Relaxed structures from a DFT study of the reaction O-BCl2* + H → O-BCl* + HCl (ligand's removal by a hydrogen atom; following O-H* + BCl3 → O-BCl2* + HCl; the grafted B is bonded to one O of the surface) on α-cristobalite SiO2(101) with 4.9 single silanols per nm²

They can include metastable forms and reference structures, such as a clean host or a free molecule. Learned potentials proposed many of the starting structures, and made any amorphous part.

A slab (BCl2H15O64Si32), relaxed in r2SCAN+rVV10 with the first 40 atoms held:
114
Lattice="12.8567 0 0 -2.0524 12.6918 0 0 0 25" pbc="T T F"
H 7.08 2.814 6
H 3.353 5.987 6
H -0.375 9.16 6
H 8.755 12.333 6
H 1.73 0.184 6.474
H 10.859 3.357 6.474
H 7.132 6.53 6.474
H 3.405 9.703 6.474
O 5.86 1.102 7.332
O 2.133 4.275 7.332
O 11.262 7.448 7.332
O 7.535 10.621 7.332
Si 6.589 2.542 7.355
Si 2.862 5.715 7.355
Si -0.866 8.888 7.355
Si 8.264 12.061 7.355
Si 2.254 0.295 7.843
O 9.267 0.518 7.774
Si 11.383 3.467 7.843
O 5.539 3.691 7.774
Si 7.656 6.64 7.843
O 1.812 6.864 7.774
Si 3.929 9.813 7.843
O 10.941 10.037 7.774
O 0 2.816 7.898
O 9.129 5.989 7.898
O 5.402 9.162 7.898
O 1.675 12.335 7.898
Si 5.232 0.017 8.345
O 2.383 1.84 8.29
Si 1.505 3.19 8.345
O 11.512 5.013 8.29
Si 10.634 6.363 8.345
O 7.785 8.186 8.29
Si 6.907 9.536 8.345
O 4.058 11.358 8.29
O 7.806 2.577 8.414
O 4.078 5.75 8.414
O 0.351 8.923 8.414
O 9.481 12.096 8.414
Si 10.777 11.238 8.85
Si 9.107 1.72 8.854
O 10.408 2.677 8.863
Si 5.378 4.892 8.854
O 6.68 5.847 8.863
Si 1.651 8.063 8.852
O 2.95 9.024 8.864
O -0.773 12.189 8.865
O 5.237 0.643 9.836
O 1.521 3.836 9.82
O 10.661 7.009 9.821
O 6.932 10.181 9.82
O 1.469 7.479 10.348
O 10.554 10.661 10.342
O 8.93 1.151 10.354
O 5.19 4.325 10.356
O 0.096 2.159 11.25
O 9.208 5.341 11.228
O 5.456 8.527 11.223
Si 4.592 0.429 11.298
Si 0.858 3.589 11.265
Si 9.986 6.76 11.26
Si 6.252 9.939 11.257
O 1.714 11.721 11.288
O 3.596 1.649 11.649
O -0.171 4.788 11.6
O 8.963 7.964 11.59
O 5.242 11.151 11.587
Si 9.401 1.362 11.892
Si 5.673 4.548 11.888
Si 1.935 7.69 11.886
Si 11.033 10.857 11.874
O 10.876 0.758 12.144
O 7.142 3.933 12.13
O -0.354 10.216 12.073
O 3.41 7.102 12.152
O 2.037 9.267 12.237
O 9.516 2.929 12.268
O 5.795 6.116 12.252
Si 1.178 10.617 12.333
O -1.673 12.416 12.26
O 5.755 0.415 12.417
Si 12.426 1.119 12.386
O 2.025 3.637 12.38
Si 8.688 4.308 12.373
O 11.144 6.783 12.39
Si 4.958 7.491 12.373
O 7.409 9.946 12.387
Si -0.395 5.915 12.746
Si 8.724 9.077 12.744
O 8.344 0.582 12.83
Si 3.347 2.792 12.776
O 0.88 6.909 12.829
O 9.995 10.075 12.836
Si 5.038 12.253 12.763
O 4.624 3.78 12.85
O -0.189 1.789 13.849
O 8.909 5.008 13.829
O 5.193 8.188 13.827
O 1.354 11.298 13.813
H 0.72 1.765 14.18
O 2.947 2.147 14.209
H 9.804 4.945 14.19
O -0.746 5.206 14.168
H 6.097 8.148 14.17
O 8.372 8.344 14.154
O 4.791 11.521 14.186
H 8.732 7.462 14.303
H 4.98 10.579 14.257
H -0.326 4.363 14.368
H 3.508 1.498 14.652
B 1.885 11.07 15.016
Cl 2.361 9.476 15.564
Cl 2.045 12.429 16.137

A slab (BClH15O64Si32, net moment 1 μB), relaxed in r2SCAN+rVV10 with the first 40 atoms held:
113
Lattice="12.8567 0 0 -2.0524 12.6918 0 0 0 25" pbc="T T F"
H 7.08 2.814 6
H 3.353 5.987 6
H -0.375 9.16 6
H 8.755 12.333 6
H 1.73 0.184 6.474
H 10.859 3.357 6.474
H 7.132 6.53 6.474
H 3.405 9.703 6.474
O 5.86 1.102 7.332
O 2.133 4.275 7.332
O 11.262 7.448 7.332
O 7.535 10.621 7.332
Si 6.589 2.542 7.355
Si 2.862 5.715 7.355
Si -0.866 8.888 7.355
Si 8.264 12.061 7.355
Si 2.254 0.295 7.843
O 9.267 0.518 7.774
Si 11.383 3.467 7.843
O 5.539 3.691 7.774
Si 7.656 6.64 7.843
O 1.812 6.864 7.774
Si 3.929 9.813 7.843
O 10.941 10.037 7.774
O 0 2.816 7.898
O 9.129 5.989 7.898
O 5.402 9.162 7.898
O 1.675 12.335 7.898
Si 5.232 0.017 8.345
O 2.383 1.84 8.29
Si 1.505 3.19 8.345
O 11.512 5.013 8.29
Si 10.634 6.363 8.345
O 7.785 8.186 8.29
Si 6.907 9.536 8.345
O 4.058 11.358 8.29
O 7.806 2.577 8.414
O 4.078 5.75 8.414
O 0.351 8.923 8.414
O 9.481 12.096 8.414
Si 1.647 8.061 8.843
Si 9.102 1.716 8.862
O 10.406 2.67 8.865
Si 5.379 4.893 8.851
O 6.68 5.851 8.862
O 2.949 9.019 8.866
Si 10.791 11.238 8.863
O -0.777 12.207 8.859
O 5.208 0.727 9.785
O 1.515 3.829 9.826
O 10.645 7.006 9.823
O 6.902 10.186 9.823
O 1.42 7.43 10.308
O 8.894 1.149 10.367
O 5.202 4.328 10.354
O 10.722 10.665 10.38
Si 4.546 0.54 11.233
O -0.012 2.232 11.252
Si 0.808 3.628 11.256
O 9.186 5.38 11.275
Si 9.972 6.799 11.27
O 5.469 8.581 11.322
Si 6.261 9.989 11.29
O 1.744 11.796 11.267
O 3.52 1.732 11.584
O -0.184 4.864 11.561
O 8.975 8.028 11.586
O 5.229 11.199 11.608
Si 1.928 7.677 11.822
Si 9.352 1.362 11.912
Si 5.666 4.583 11.886
Si -1.71 10.93 11.932
O 3.394 7.05 12.035
O 2.072 9.262 12.077
O 10.823 0.753 12.159
O 7.122 3.957 12.173
O 5.795 6.15 12.237
O -1.679 12.511 12.249
O 5.764 0.622 12.285
O 9.476 2.932 12.268
O -0.223 10.423 12.346
Si 12.363 1.17 12.385
O 1.948 3.648 12.408
Si 8.672 4.327 12.405
O 11.136 6.836 12.396
Si 4.907 7.491 12.387
O 7.459 10.037 12.376
Si 1.373 10.675 12.376
Si 3.309 2.848 12.746
Si -0.401 5.966 12.733
Si 8.771 9.156 12.74
Si 4.935 12.348 12.708
O 4.581 3.836 12.831
O 0.877 6.958 12.82
O 10.067 10.127 12.829
O 8.304 0.578 12.882
O 2.023 11.187 13.783
O -0.277 1.848 13.851
O 8.914 4.988 13.872
O 4.927 8.094 13.886
O -0.744 5.229 14.142
O 4.398 11.631 14.074
O 3.006 2.154 14.186
H 9.822 4.957 14.202
O 8.44 8.451 14.163
H 0.592 1.726 14.251
H -0.325 4.38 14.323
H 8.778 7.566 14.327
H 5.763 8.368 14.281
B 3.173 11.23 14.518
H 3.737 1.861 14.732
H 6.463 10.171 15.353
Cl 3.055 10.796 16.227

A slab (BClH15O64Si32, net moment 1 μB), relaxed in r2SCAN+rVV10 with the first 40 atoms held:
113
Lattice="12.8567 0 0 -2.0524 12.6918 0 0 0 25" pbc="T T F"
H 7.08 2.814 6
H 3.353 5.987 6
H -0.375 9.16 6
H 8.755 12.333 6
H 1.73 0.184 6.474
H 10.859 3.357 6.474
H 7.132 6.53 6.474
H 3.405 9.703 6.474
O 5.86 1.102 7.332
O 2.133 4.275 7.332
O 11.262 7.448 7.332
O 7.535 10.621 7.332
Si 6.589 2.542 7.355
Si 2.862 5.715 7.355
Si -0.866 8.888 7.355
Si 8.264 12.061 7.355
Si 2.254 0.295 7.843
O 9.267 0.518 7.774
Si 11.383 3.467 7.843
O 5.539 3.691 7.774
Si 7.656 6.64 7.843
O 1.812 6.864 7.774
Si 3.929 9.813 7.843
O 10.941 10.037 7.774
O 0 2.816 7.898
O 9.129 5.989 7.898
O 5.402 9.162 7.898
O 1.675 12.335 7.898
Si 5.232 0.017 8.345
O 2.383 1.84 8.29
Si 1.505 3.19 8.345
O 11.512 5.013 8.29
Si 10.634 6.363 8.345
O 7.785 8.186 8.29
Si 6.907 9.536 8.345
O 4.058 11.358 8.29
O 7.806 2.577 8.414
O 4.078 5.75 8.414
O 0.351 8.923 8.414
O 9.481 12.096 8.414
Si 1.647 8.061 8.843
Si 9.102 1.716 8.862
O 10.406 2.67 8.864
Si 5.379 4.893 8.851
O 6.68 5.85 8.862
O 2.949 9.02 8.865
Si 10.791 11.238 8.862
O -0.777 12.207 8.859
O 5.207 0.727 9.785
O 1.514 3.83 9.825
O 10.645 7.006 9.823
O 6.899 10.189 9.822
O 1.427 7.429 10.31
O 8.895 1.151 10.368
O 5.2 4.326 10.353
O 10.721 10.664 10.379
Si 4.541 0.543 11.231
O -0.016 2.235 11.252
Si 0.804 3.631 11.255
O 9.181 5.382 11.274
Si 9.968 6.8 11.269
O 5.461 8.584 11.314
Si 6.254 9.992 11.287
O 1.734 11.8 11.265
O 3.517 1.737 11.579
O -0.187 4.868 11.56
O 8.97 8.029 11.582
O 5.223 11.202 11.606
Si 1.926 7.681 11.825
Si 9.349 1.365 11.914
Si 5.662 4.584 11.885
Si -1.717 10.93 11.932
O 3.391 7.059 12.055
O 2.066 9.268 12.075
O 10.82 0.759 12.165
O 7.117 3.958 12.175
O 5.792 6.151 12.23
O -1.685 12.512 12.245
O 5.758 0.624 12.285
O 9.471 2.935 12.271
O -0.229 10.425 12.35
Si 12.361 1.172 12.386
O 1.944 3.652 12.407
Si 8.668 4.33 12.405
O 11.13 6.838 12.396
Si 4.91 7.495 12.388
O 7.451 10.037 12.374
Si 1.366 10.679 12.376
Si 3.304 2.851 12.744
Si -0.405 5.969 12.732
Si 8.764 9.156 12.737
Si 4.929 12.35 12.707
O 4.577 3.839 12.83
O 0.87 6.963 12.819
O 10.059 10.127 12.827
O 8.299 0.58 12.881
O 2.019 11.193 13.781
O -0.271 1.848 13.852
O 8.908 4.995 13.871
O 4.959 8.1 13.886
O -0.746 5.23 14.141
O 4.395 11.632 14.074
H 0.608 1.742 14.237
O 2.995 2.154 14.181
H 9.815 4.963 14.203
O 8.429 8.446 14.157
H -0.329 4.381 14.321
H 8.767 7.56 14.319
H 5.807 8.353 14.267
B 3.171 11.22 14.513
H 3.723 1.838 14.721
H 6.505 10.261 15.335
Cl 3.059 10.753 16.214

A slab (BClH15O64Si32, net moment 1 μB), relaxed in r2SCAN+rVV10 with the first 40 atoms held:
113
Lattice="12.8567 0 0 -2.0524 12.6918 0 0 0 25" pbc="T T F"
H 7.08 2.814 6
H 3.353 5.987 6
H -0.375 9.16 6
H 8.755 12.333 6
H 1.73 0.184 6.474
H 10.859 3.357 6.474
H 7.132 6.53 6.474
H 3.405 9.703 6.474
O 5.86 1.102 7.332
O 2.133 4.275 7.332
O 11.262 7.448 7.332
O 7.535 10.621 7.332
Si 6.589 2.542 7.355
Si 2.862 5.715 7.355
Si -0.866 8.888 7.355
Si 8.264 12.061 7.355
Si 2.254 0.294 7.843
O 9.266 0.518 7.774
Si 11.383 3.467 7.843
O 5.539 3.691 7.774
Si 7.656 6.64 7.843
O 1.812 6.864 7.774
Si 3.929 9.813 7.843
O 10.942 10.037 7.774
O 0 2.816 7.898
O 9.129 5.989 7.898
O 5.402 9.162 7.898
O 1.675 12.335 7.898
Si 5.232 0.017 8.345
O 2.383 1.84 8.29
Si 1.505 3.19 8.345
O 11.512 5.013 8.29
Si 10.634 6.363 8.345
O 7.785 8.186 8.29
Si 6.907 9.536 8.345
O 4.058 11.358 8.29
O 7.806 2.577 8.414
O 4.078 5.75 8.414
O 0.351 8.923 8.414
O 9.48 12.096 8.414
Si 10.776 11.238 8.85
Si 9.107 1.719 8.854
O 10.408 2.676 8.863
Si 5.378 4.893 8.855
O 6.68 5.848 8.863
Si 1.65 8.064 8.853
O 2.951 9.022 8.865
O -0.773 12.188 8.866
O 5.236 0.64 9.838
O 1.524 3.836 9.82
O 10.663 7.009 9.821
O 6.934 10.179 9.821
O 10.551 10.661 10.341
O 8.93 1.148 10.353
O 5.192 4.326 10.357
O 1.46 7.491 10.352
O 0.105 2.145 11.241
O 9.212 5.335 11.224
O 5.466 8.516 11.222
Si 4.598 0.414 11.302
Si 0.863 3.577 11.263
Si 9.99 6.755 11.259
Si 6.258 9.931 11.259
O 1.736 11.696 11.287
O -0.172 4.771 11.6
O 8.966 7.956 11.593
O 5.245 11.14 11.593
O 3.594 1.625 11.662
Si 9.406 1.359 11.89
Si 5.675 4.542 11.891
Si 1.932 7.679 11.89
Si 11.036 10.851 11.872
O 10.881 0.754 12.138
O 7.146 3.93 12.13
O 3.411 7.091 12.13
O -0.349 10.208 12.059
O 9.522 2.925 12.265
O 5.793 6.109 12.265
O 2.032 9.248 12.281
Si 1.179 10.606 12.337
O -1.669 12.408 12.264
O 5.764 0.405 12.419
Si 12.432 1.112 12.381
O 2.031 3.623 12.377
Si 8.693 4.304 12.371
O 11.15 6.774 12.387
Si 4.955 7.483 12.369
O 7.415 9.938 12.388
Si -0.395 5.897 12.745
Si 8.729 9.069 12.748
O 8.351 0.578 12.828
Si 3.349 2.778 12.78
O 4.629 3.764 12.847
O 0.885 6.884 12.831
O 10.002 10.067 12.836
Si 5.048 12.246 12.767
O -0.186 1.792 13.841
O 8.918 5.005 13.826
O 5.166 8.19 13.823
O 1.328 11.308 13.813
H 0.721 1.76 14.179
O 2.945 2.147 14.218
H 9.816 4.946 14.181
O -0.755 5.187 14.164
H 6.061 8.148 14.186
O 8.382 8.339 14.159
O 4.819 11.522 14.196
H 8.735 7.454 14.305
H 4.946 10.569 14.256
H -0.348 4.336 14.359
H 3.513 1.522 14.686
B 1.987 11.142 14.954
Cl 2.097 12.439 16.149
